Relaxed surfaces of Mo3GaSi5 (P2)

Miller indices refer to the conventional cell with roughly a = 4.6 Å, b = 6.5 Å, c = 8.1 Å, beta = 90.1°. A slab's termination, or an adsorbate's site, needn't be the most stable one. Unless it was free, the lattice is the bulk crystal's, which may come from another functional.

A (010) slab (4 Ga, 12 Mo and 20 Si atoms), relaxed in r2SCAN with the first 18 atoms held:
36
Lattice="4.6478 0 0 0.0131 8.0681 0 0 0 25.5018" pbc="T T F"
Ga 1.197 3.411 5.881
Ga 3.464 4.657 5.881
Si 1.146 0.689 6.091
Si 3.515 7.379 6.091
Mo 3.513 1.898 6.187
Mo 1.148 6.171 6.187
Si 2.317 1.298 8.224
Si 0.01 2.767 8.192
Si 4.651 5.301 8.192
Si 2.344 6.77 8.224
Mo 0 0 8.298
Mo 2.33 4.034 8.327
Si 3.456 0.652 10.391
Mo 1.162 1.99 10.363
Si 3.535 3.363 10.434
Si 1.126 4.705 10.434
Mo 3.499 6.078 10.363
Si 1.205 7.416 10.391
Si 1.202 0.673 12.566
Mo 3.494 1.941 12.572
Ga 1.165 3.366 12.598
Ga 3.496 4.702 12.598
Mo 1.167 6.127 12.572
Si 3.459 7.396 12.566
Mo 0 0 14.705
Si 2.338 1.291 14.764
Si 4.62 2.753 14.78
Mo 2.33 4.034 14.823
Si 0.041 5.315 14.78
Si 2.322 6.777 14.764
Mo 1.16 1.996 16.789
Mo 3.501 6.072 16.789
Si 3.549 0.654 16.947
Si 1.112 7.414 16.947
Si 3.428 3.377 17.016
Si 1.233 4.691 17.016

A (010) slab (4 Ga, 12 Mo and 20 Si atoms), relaxed in r2SCAN with the first 18 atoms held:
36
Lattice="4.6478 0 0 0.0131 8.0681 0 0 0 25.5018" pbc="T T F"
Si 3.549 0.655 6.046
Si 3.429 3.377 5.985
Si 1.232 4.691 5.985
Si 1.112 7.413 6.046
Mo 1.16 1.997 6.207
Mo 3.501 6.071 6.207
Si 2.336 1.29 8.233
Si 4.622 2.754 8.219
Mo 2.33 4.034 8.176
Si 0.039 5.314 8.219
Si 2.324 6.779 8.233
Mo 0 0 8.286
Si 1.187 0.666 10.434
Mo 3.494 1.939 10.421
Ga 1.17 3.372 10.406
Ga 3.491 4.696 10.406
Mo 1.167 6.129 10.421
Si 3.474 7.402 10.434
Si 3.438 0.663 12.594
Mo 1.159 2 12.634
Si 3.543 3.358 12.584
Si 1.118 4.71 12.584
Mo 3.502 6.068 12.634
Si 1.223 7.405 12.594
Mo 0 0 14.685
Mo 2.33 4.034 14.679
Si 2.317 1.297 14.77
Si 0.013 2.765 14.813
Si 4.648 5.303 14.813
Si 2.344 6.771 14.77
Mo 3.511 1.894 16.809
Mo 1.15 6.174 16.809
Si 1.144 0.689 16.899
Si 3.517 7.379 16.899
Ga 1.196 3.412 17.124
Ga 3.465 4.656 17.124

A (010) slab with H added as an adsorbate (8 Ga, 1 H, 24 Mo and 40 Si atoms), relaxed in r2SCAN with the first 36 atoms held:
73
Lattice="-9.2956 0 0 4.6347 -8.0681 0 0 0 25.5018" pbc="T T F"
Si -1.112 -7.413 6.046
Si 3.536 -7.413 6.046
Si -5.88 -4.691 5.985
Si -1.232 -4.691 5.985
Si -3.429 -3.377 5.985
Si 1.219 -3.377 5.985
Si -8.197 -0.655 6.046
Si -3.549 -0.655 6.046
Mo -3.501 -6.071 6.207
Mo 1.147 -6.071 6.207
Mo -5.808 -1.997 6.207
Mo -1.16 -1.997 6.207
Si -2.324 -6.779 8.233
Si 2.323 -6.779 8.233
Si -4.687 -5.314 8.219
Si -0.039 -5.314 8.219
Mo -2.33 -4.034 8.176
Mo 2.317 -4.034 8.176
Si -4.622 -2.754 8.219
Si 0.026 -2.754 8.219
Si -6.984 -1.29 8.233
Si -2.336 -1.29 8.233
Mo -4.648 0 8.286
Mo 0 0 8.286
Si -3.474 -7.402 10.434
Si 1.174 -7.402 10.434
Mo -1.167 -6.129 10.421
Mo 3.481 -6.129 10.421
Ga -3.491 -4.696 10.406
Ga 1.157 -4.696 10.406
Ga -5.818 -3.372 10.406
Ga -1.17 -3.372 10.406
Mo -8.141 -1.939 10.421
Mo -3.494 -1.939 10.421
Si -5.835 -0.666 10.434
Si -1.187 -0.666 10.434
Si -1.227 -7.406 12.59
Si 3.423 -7.402 12.594
Mo -3.504 -6.063 12.632
Mo 1.146 -6.065 12.634
Si -5.772 -4.708 12.589
Si -1.122 -4.707 12.582
Si -3.542 -3.359 12.579
Si 1.106 -3.357 12.589
Mo -5.811 -2.001 12.633
Mo -1.162 -2.003 12.633
Si -8.086 -0.664 12.591
Si -3.438 -0.661 12.592
Mo -0.015 -8.06 14.678
Mo -2.334 -4.033 14.683
Mo 2.316 -4.036 14.699
Mo -9.29 -0.004 14.674
Si -2.35 -6.772 14.765
Si 2.313 -6.768 14.78
Si -4.658 -5.315 14.83
Si -0.006 -5.305 14.796
Si -4.648 -2.762 14.79
Si -0.016 -2.764 14.822
Si -6.964 -1.293 14.773
Si -2.313 -1.289 14.766
Mo -1.156 -6.158 16.798
Mo -8.167 -1.871 16.815
Mo -3.506 -1.891 16.799
Si 1.092 -7.39 16.9
Si -3.544 -7.347 16.894
Mo 3.458 -6.147 16.861
Si -5.782 -0.655 16.907
Si -1.149 -0.654 16.905
Ga -3.471 -4.639 17.137
Ga 1.145 -4.633 17.13
Ga -1.23 -3.382 17.149
Ga -5.842 -3.298 17.074
H 2.687 -5.328 18.285

A (010) slab with H added as an adsorbate (8 Ga, 1 H, 24 Mo and 40 Si atoms), relaxed in r2SCAN with the first 36 atoms held:
73
Lattice="-9.2956 0 0 4.6347 -8.0681 0 0 0 25.5018" pbc="T T F"
Ga -3.464 -4.657 5.881
Ga 1.183 -4.657 5.881
Ga -5.844 -3.411 5.881
Ga -1.197 -3.411 5.881
Si -3.515 -7.379 6.091
Si 1.133 -7.379 6.091
Si -5.794 -0.689 6.091
Si -1.146 -0.689 6.091
Mo -1.148 -6.171 6.187
Mo 3.5 -6.171 6.187
Mo -8.161 -1.898 6.187
Mo -3.513 -1.898 6.187
Si -2.344 -6.77 8.224
Si 2.304 -6.77 8.224
Si -4.651 -5.301 8.192
Si -0.003 -5.301 8.192
Si -4.658 -2.767 8.192
Si -0.01 -2.767 8.192
Si -6.965 -1.298 8.224
Si -2.317 -1.298 8.224
Mo -2.33 -4.034 8.327
Mo 2.317 -4.034 8.327
Mo -4.648 0 8.298
Mo 0 0 8.298
Si -1.205 -7.416 10.391
Si 3.443 -7.416 10.391
Mo -3.499 -6.078 10.363
Mo 1.149 -6.078 10.363
Si -5.773 -4.705 10.434
Si -1.126 -4.705 10.434
Si -3.535 -3.363 10.434
Si 1.113 -3.363 10.434
Mo -5.81 -1.99 10.363
Mo -1.162 -1.99 10.363
Si -8.104 -0.652 10.391
Si -3.456 -0.652 10.391
Si -3.457 -7.4 12.566
Si 1.19 -7.398 12.567
Mo -1.165 -6.129 12.567
Mo 3.479 -6.125 12.565
Ga -3.495 -4.701 12.591
Ga 1.153 -4.701 12.597
Ga -5.811 -3.367 12.598
Ga -1.163 -3.365 12.601
Mo -8.141 -1.942 12.57
Mo -3.49 -1.941 12.569
Si -5.847 -0.67 12.568
Si -1.198 -0.668 12.57
Mo -4.651 -8.054 14.709
Mo -4.644 0 14.705
Si -2.334 -6.759 14.774
Si 2.329 -6.776 14.768
Si -4.671 -5.332 14.777
Si -0.037 -5.317 14.779
Mo -2.336 -4.051 14.814
Mo -6.977 -4.035 14.817
Si -4.619 -2.757 14.778
Si 0.029 -2.753 14.785
Si -6.982 -1.287 14.768
Si -2.337 -1.293 14.77
Mo 1.148 -6.071 16.799
Mo -5.801 -2 16.795
Mo -1.159 -2.003 16.8
Si -1.121 -7.416 16.945
Mo -3.499 -6.073 16.878
Si 3.536 -7.434 16.958
Si -5.857 -4.699 16.992
Si -1.228 -4.676 17.008
Si -3.421 -3.371 17.005
Si 1.227 -3.385 17.013
Si -8.201 -0.655 16.957
Si -3.549 -0.648 16.95
H -3.479 -6.119 18.615

A (010) slab with H added as an adsorbate (8 Ga, 1 H, 24 Mo and 40 Si atoms), relaxed in r2SCAN with the first 36 atoms held:
73
Lattice="-9.2956 0 0 4.6347 -8.0681 0 0 0 25.5018" pbc="T T F"
Ga -3.464 -4.657 5.881
Ga 1.183 -4.657 5.881
Ga -5.844 -3.411 5.881
Ga -1.197 -3.411 5.881
Si -3.515 -7.379 6.091
Si 1.133 -7.379 6.091
Si -5.794 -0.689 6.091
Si -1.146 -0.689 6.091
Mo -1.148 -6.171 6.187
Mo 3.5 -6.171 6.187
Mo -8.161 -1.898 6.187
Mo -3.513 -1.898 6.187
Si -2.344 -6.77 8.224
Si 2.304 -6.77 8.224
Si -4.651 -5.301 8.192
Si -0.003 -5.301 8.192
Si -4.658 -2.767 8.192
Si -0.01 -2.767 8.192
Si -6.965 -1.298 8.224
Si -2.317 -1.298 8.224
Mo -2.33 -4.034 8.327
Mo 2.317 -4.034 8.327
Mo -4.648 0 8.298
Mo 0 0 8.298
Si -1.205 -7.416 10.391
Si 3.443 -7.416 10.391
Mo -3.499 -6.078 10.363
Mo 1.149 -6.078 10.363
Si -5.773 -4.705 10.434
Si -1.126 -4.705 10.434
Si -3.535 -3.363 10.434
Si 1.113 -3.363 10.434
Mo -5.81 -1.99 10.363
Mo -1.162 -1.99 10.363
Si -8.104 -0.652 10.391
Si -3.456 -0.652 10.391
Si -3.453 -7.396 12.559
Si 1.187 -7.395 12.566
Mo -1.164 -6.125 12.569
Mo 3.48 -6.125 12.569
Ga -3.492 -4.699 12.598
Ga 1.157 -4.7 12.609
Ga -5.817 -3.368 12.608
Ga -1.167 -3.371 12.593
Mo -8.14 -1.942 12.571
Mo -3.496 -1.943 12.57
Si -5.849 -0.675 12.566
Si -1.203 -0.673 12.56
Mo -4.657 -8.059 14.684
Mo -4.651 -0.003 14.696
Si -2.325 -6.774 14.758
Si 2.318 -6.778 14.769
Si -4.683 -5.32 14.76
Si -0.036 -5.326 14.797
Mo -2.325 -4.029 14.829
Si -4.621 -2.751 14.792
Si 0.02 -2.747 14.758
Si -6.983 -1.286 14.763
Si -2.342 -1.284 14.754
Mo 2.318 -4.04 14.862
Mo -3.513 -6.059 16.787
Mo 1.158 -6.081 16.818
Mo -5.813 -1.984 16.803
Mo -1.155 -1.977 16.77
Si -1.117 -7.377 16.933
Si 3.543 -7.438 16.922
Si -8.188 -0.623 16.937
Si -3.524 -0.635 16.947
Si -1.209 -4.676 17.037
Si -5.791 -4.635 17.024
Si -3.413 -3.343 17.03
Si 1.16 -3.218 16.976
H 2.294 -5.188 18.065
